Relaxed surfaces of Ti3WC4 (P63/mmc)

Miller indices refer to the conventional cell with roughly a = 3.0 Å, c = 20.7 Å. A slab's termination, or an adsorbate's site, needn't be the most stable one. Unless it was free, the lattice is the bulk crystal's, which may come from another functional.

A (10-10) slab (32 C, 24 Ti and 8 W atoms), relaxed in r2SCAN:
64
Lattice="3.0403 0 0 0 20.2199 0 0 0 29.6604" pbc="T T F"
W 0 15.165 7.711
C 1.52 13.824 8.294
C 1.52 16.506 8.294
Ti 0 12.634 9.267
Ti 0 17.696 9.267
C 1.52 11.369 10.031
C 1.52 18.961 10.031
W 1.52 15.165 10.093
C 0 13.871 10.943
C 0 16.459 10.943
Ti 0 10.156 10.96
Ti 0 20.174 10.96
C 1.52 1.244 11.724
C 1.52 8.866 11.724
Ti 1.52 12.627 11.828
Ti 1.52 17.703 11.828
Ti 0 2.441 12.661
Ti 0 7.669 12.661
C 0 11.365 12.656
W 0 15.165 12.707
C 0 18.965 12.656
C 1.52 3.773 13.401
C 1.52 6.337 13.401
Ti 1.52 10.123 13.535
Ti 1.52 20.206 13.535
C 1.52 13.887 13.587
C 1.52 16.442 13.587
W 0 5.055 14.244
C 0 1.267 14.37
C 0 8.843 14.37
Ti 0 12.636 14.421
Ti 0 17.694 14.421
Ti 1.52 2.526 15.24
Ti 1.52 7.584 15.24
C 1.52 11.377 15.29
C 1.52 18.953 15.29
W 1.52 15.165 15.417
Ti 0 0.014 16.126
C 0 3.778 16.074
C 0 6.332 16.074
Ti 0 10.096 16.126
C 0 13.883 16.259
C 0 16.447 16.259
C 1.52 1.255 17.004
W 1.52 5.055 16.953
C 1.52 8.855 17.004
Ti 1.52 12.551 16.999
Ti 1.52 17.779 16.999
Ti 0 2.517 17.833
Ti 0 7.593 17.833
C 0 11.354 17.936
C 0 18.976 17.936
Ti 1.52 0.046 18.701
C 1.52 3.761 18.718
C 1.52 6.349 18.718
Ti 1.52 10.064 18.701
C 0 1.259 19.629
W 0 5.055 19.568
C 0 8.851 19.629
Ti 1.52 2.524 20.394
Ti 1.52 7.586 20.394
C 0 3.714 21.367
C 0 6.396 21.367
W 1.52 5.055 21.95

A (10-11) slab (32 C, 24 Ti and 8 W atoms), relaxed in r2SCAN with the first 33 atoms held:
64
Lattice="3.0403 0 0 1.5202 20.3906 0 0 0 28.7727" pbc="T T F"
Ti 1.52 11.729 11.937
Ti 3.04 19.371 12.047
Ti 3.04 6.621 12.157
C 1.52 2.722 12.534
C 3.04 10.367 12.644
Ti 1.52 16.76 12.592
C 1.52 5.263 12.865
C 3.04 0.115 13.08
W 3.04 14.131 13.135
Ti 1.52 9.005 13.352
W 3.04 3.879 13.57
C 3.04 17.896 13.625
C 1.52 12.748 13.84
Ti 1.52 1.251 14.113
C 3.04 7.644 14.06
C 1.52 15.288 14.17
Ti 3.04 11.389 14.548
Ti 1.52 19.031 14.658
Ti 1.52 6.281 14.768
C 3.04 2.382 15.145
Ti 3.04 16.42 15.203
C 1.52 10.027 15.255
C 3.04 4.923 15.476
W 1.52 13.791 15.746
C 3.04 20.166 15.691
Ti 3.04 8.665 15.963
W 1.52 3.539 16.181
C 1.52 17.556 16.236
C 3.04 12.408 16.451
Ti 3.04 0.911 16.724
C 1.52 7.304 16.671
C 3.04 14.948 16.781
Ti 1.52 11.049 17.159
Ti 1.52 17.441 7.544
W 3.04 14.767 8.15
C 3.04 18.54 8.327
C 1.52 13.354 8.539
C 1.52 15.991 8.982
Ti 3.04 12.051 9.386
Ti 1.52 19.71 9.521
C 1.52 10.683 10.012
Ti 3.04 17.11 10.023
C 1.52 0.464 10.422
W 1.52 14.473 10.522
Ti 3.04 9.368 10.804
C 1.52 18.264 11.004
C 3.04 13.069 11.202
C 1.52 7.949 11.398
Ti 3.04 1.543 11.58
C 3.04 15.624 11.576
Ti 3.04 18.703 17.199
Ti 3.04 5.958 17.351
C 1.52 2.026 17.758
C 3.04 9.706 17.926
C 1.52 4.604 18.083
C 1.52 19.803 18.305
Ti 1.52 8.317 18.51
W 3.04 3.204 18.763
Ti 1.52 0.562 19.243
C 3.04 6.982 19.287
Ti 1.52 5.627 19.89
C 3.04 1.636 20.365
C 3.04 4.308 20.709
W 1.52 2.898 21.111

A (10-12) slab (32 C, 24 Ti and 8 W atoms), relaxed in r2SCAN:
64
Lattice="3.0403 0 0 0 20.8944 0 0 0 27.0507" pbc="T T F"
Ti 1.52 16.803 7.555
W 0 14.128 7.839
C 1.52 12.688 8.05
C 0 17.808 8.465
Ti 0 11.313 8.726
C 1.52 15.229 8.834
C 1.52 9.882 9.157
Ti 0 8.513 9.774
Ti 1.52 18.793 9.764
Ti 0 16.2 10.01
C 1.52 7.038 10.192
W 1.52 13.55 10.163
C 1.52 2.696 10.591
C 0 12.091 10.668
Ti 0 5.725 10.79
C 0 19.851 10.769
C 1.52 4.099 11.132
C 1.52 17.217 11.11
Ti 1.52 10.656 11.217
C 0 14.561 11.373
C 0 9.239 11.721
W 0 2.738 11.882
Ti 1.52 20.795 11.941
Ti 1.52 7.806 12.272
Ti 0 18.196 12.266
Ti 1.52 15.566 12.551
C 0 6.352 12.75
W 0 12.905 12.715
C 0 1.003 13.074
C 1.52 11.406 13.189
Ti 1.52 4.931 13.308
C 1.52 19.255 13.364
Ti 0 9.991 13.742
C 0 16.561 13.687
C 0 3.516 13.862
C 1.52 13.919 13.977
W 1.52 2.017 14.336
C 1.52 8.57 14.301
Ti 0 20.25 14.5
Ti 0 7.116 14.779
Ti 1.52 17.62 14.785
Ti 0 15.021 15.11
W 1.52 12.184 15.169
C 1.52 5.683 15.33
C 1.52 0.361 15.678
Ti 0 4.266 15.834
C 0 10.823 15.918
C 0 18.6 15.941
Ti 1.52 9.197 16.261
C 1.52 15.966 16.281
C 1.52 2.831 16.382
C 0 12.226 16.459
W 0 1.372 16.888
C 0 7.884 16.859
Ti 1.52 19.616 17.04
Ti 1.52 6.409 17.277
Ti 0 17.023 17.287
C 0 5.04 17.894
C 0 20.587 18.217
Ti 1.52 3.609 18.325
C 1.52 18.008 18.586
C 0 2.234 19
W 1.52 0.794 19.211
Ti 0 19.014 19.495

A (20-23) slab (64 C, 48 Ti and 16 W atoms), relaxed in r2SCAN with the first 74 atoms held:
128
Lattice="3.0403 0 0 1.5202 41.2041 0 0 0 29.1127" pbc="T T F"
C 1.52 2.19 11.591
W 3.04 34.392 11.621
Ti 1.52 21.475 11.781
C 1.52 40.757 11.97
C 1.52 4.704 12.082
C 3.04 27.859 12.134
C 3.04 9.812 12.186
Ti 3.04 18.835 12.16
C 1.52 32.967 12.237
C 3.04 38.118 12.349
Ti 1.52 16.196 12.538
W 3.04 3.279 12.698
C 1.52 35.481 12.728
Ti 1.52 8.408 12.806
Ti 1.52 26.455 12.754
W 3.04 13.538 12.913
C 3.04 22.539 12.883
Ti 3.04 31.566 12.858
Ti 1.52 0.621 13.073
C 1.52 19.903 13.262
C 3.04 7.005 13.426
C 3.04 25.054 13.374
C 1.52 12.112 13.529
C 1.52 30.161 13.478
Ti 1.52 39.185 13.452
C 3.04 17.264 13.641
Ti 3.04 36.545 13.83
Ti 1.52 5.6 14.046
C 1.52 14.627 14.02
W 1.52 23.628 13.99
Ti 3.04 10.712 14.15
Ti 3.04 28.758 14.098
C 3.04 1.685 14.175
W 1.52 33.887 14.206
Ti 3.04 20.97 14.365
C 3.04 40.252 14.554
C 3.04 4.199 14.666
Ti 1.52 18.331 14.744
C 1.52 27.354 14.718
C 1.52 9.307 14.77
C 3.04 32.462 14.821
C 1.52 37.613 14.933
Ti 3.04 15.691 15.123
W 1.52 2.774 15.282
Ti 3.04 25.95 15.338
C 3.04 34.976 15.312
Ti 3.04 7.903 15.39
Ti 1.52 31.061 15.442
W 1.52 13.033 15.498
C 1.52 22.035 15.467
Ti 3.04 0.116 15.657
C 3.04 19.398 15.847
C 1.52 6.5 16.01
C 1.52 24.549 15.959
Ti 3.04 38.68 16.036
C 3.04 11.607 16.113
C 3.04 29.657 16.062
C 1.52 16.759 16.225
Ti 1.52 36.04 16.415
Ti 3.04 5.095 16.63
C 3.04 14.122 16.605
W 3.04 23.124 16.574
Ti 1.52 10.207 16.734
Ti 1.52 28.253 16.682
C 1.52 1.18 16.759
W 3.04 33.383 16.79
Ti 1.52 20.466 16.949
C 1.52 39.747 17.139
C 1.52 3.695 17.251
Ti 3.04 17.826 17.328
C 3.04 26.849 17.302
C 3.04 8.802 17.354
C 1.52 31.957 17.406
C 3.04 37.108 17.517
Ti 1.52 17.184 7.541
W 3.04 14.483 7.982
C 1.52 13.054 8.285
C 3.04 18.237 8.389
Ti 3.04 37.565 8.849
C 1.52 15.655 8.891
Ti 3.04 11.694 9.054
W 1.52 34.836 9.274
C 1.52 10.3 9.582
Ti 1.52 19.332 9.647
C 3.04 33.402 9.581
C 1.52 38.605 9.698
Ti 3.04 16.708 9.997
C 3.04 36.007 10.175
Ti 3.04 8.931 10.291
W 1.52 14.044 10.332
Ti 1.52 32.061 10.347
C 3.04 20.444 10.6
C 1.52 7.509 10.813
C 3.04 12.599 10.926
C 3.04 30.652 10.886
C 1.52 17.802 11.047
Ti 3.04 39.702 10.975
Ti 1.52 37.064 11.293
Ti 3.04 6.147 11.537
C 3.04 15.128 11.454
Ti 1.52 11.21 11.591
Ti 1.52 29.294 11.59
W 3.04 2.264 17.869
Ti 1.52 7.376 17.895
Ti 1.52 25.454 17.889
Ti 3.04 30.43 17.974
C 3.04 21.512 18.054
C 1.52 33.328 18.076
Ti 3.04 40.815 18.199
C 1.52 18.861 18.459
C 3.04 24.061 18.539
Ti 1.52 38.206 18.525
C 3.04 6.008 18.611
C 1.52 29.149 18.679
Ti 1.52 4.608 19.141
W 1.52 22.625 19.132
Ti 3.04 27.699 19.203
C 3.04 0.658 19.314
Ti 3.04 19.968 19.457
C 3.04 39.271 19.789
C 3.04 3.258 19.915
C 1.52 26.36 19.897
W 1.52 1.827 20.223
Ti 3.04 24.955 20.41
C 1.52 20.962 20.634
Ti 1.52 40.324 20.652
C 1.52 23.606 21.15
W 3.04 22.174 21.462
